FrAlS2 (C2/c)

This crystal was modelled from FrGaS2 (C2/c; itself a constructed crystal) by replacing Ga by Al.

Structure relaxed by r2SCAN in our DFT code. Relaxed separately: the hybrid HSE06 (VASP) and PBEsol (our DFT code).

Computing times, on virtual CPUs of a shared AMD EPYC server
Method | k-points | One run
r2SCAN (our DFT code) | 4×4×4 | 62 s on 1 CPU
PBEsol (our DFT code) | 4×4×4 | 36 s on 1 CPU
r2SCAN+rVV10 (our DFT code) | 4×4×4 | 30 s on 1 CPU
MS1 (VASP) | 4×4×4 | not given
DD-PBE0 (VASP) | 2×2×3 | not given
HSE06 (VASP) | 3×3×3 | not given
One run is the wall time to compute the 8-atom cell from scratch, at fixed geometry with those k-points, plus any analysis of its bands, orbitals and charges, which differs between methods. One run of DD-PBE0 (VASP) leaves out the run for its permittivity. Semilocal runs correct the energies, forces and stresses of HSE06 (VASP) for a coarse k-mesh, and a single run's time leaves them out.

The formation energy's elemental references include the S8 molecule. The HSE06 k-mesh is coarse, which can put its gap about 0.05 eV off.

The crystal is monoclinic (C2/c). Its primitive cell in fractional coordinates:
a, b, c = 7.392, 7.392, 5.812 Å; α, β, γ = 101.16°, 101.16°, 117.76°
S 0.7695 0.5785 0.5894
S 0.2305 0.4215 0.4106
S 0.4215 0.2305 0.9106
S 0.5785 0.7695 0.0894
Al 0.4978 0.5022 0.75
Al 0.5022 0.4978 0.25
Fr 0.853 0.147 0.75
Fr 0.147 0.853 0.25

Fr has 8 S at 3.77 to 3.84 Å; Al has 4 S at 2.26 Å.

Property | Method and value
Band gap (eV) | r2SCAN gives 3.76, HSE06 gives 4.17, PBEsol gives 3.15
Formation energy (eV/atom) | r2SCAN gives −1.549, HSE06 gives −1.429, PBEsol gives −1.320
Volume per atom (Å³) | r2SCAN gives 32.58, HSE06 gives 33.00, PBEsol gives 31.13
Mean static permittivity | r2SCAN gives 7.0, PBEsol gives 7.9
Bulk modulus (GPa) | PBEsol gives 17
Harmonic-mean electron mass (m_e) | r2SCAN gives 0.302, HSE06 gives 0.297, PBEsol gives 0.278

In r2SCAN the gap is nearly direct; the valence edge is mainly S p; the conduction edge is mainly Fr s and S s. The hybrid DD-PBE0 in the program VASP disagrees on the band gap, giving 5.27 eV.

At 0 K, r2SCAN finds no imaginary vibration at the zone centre.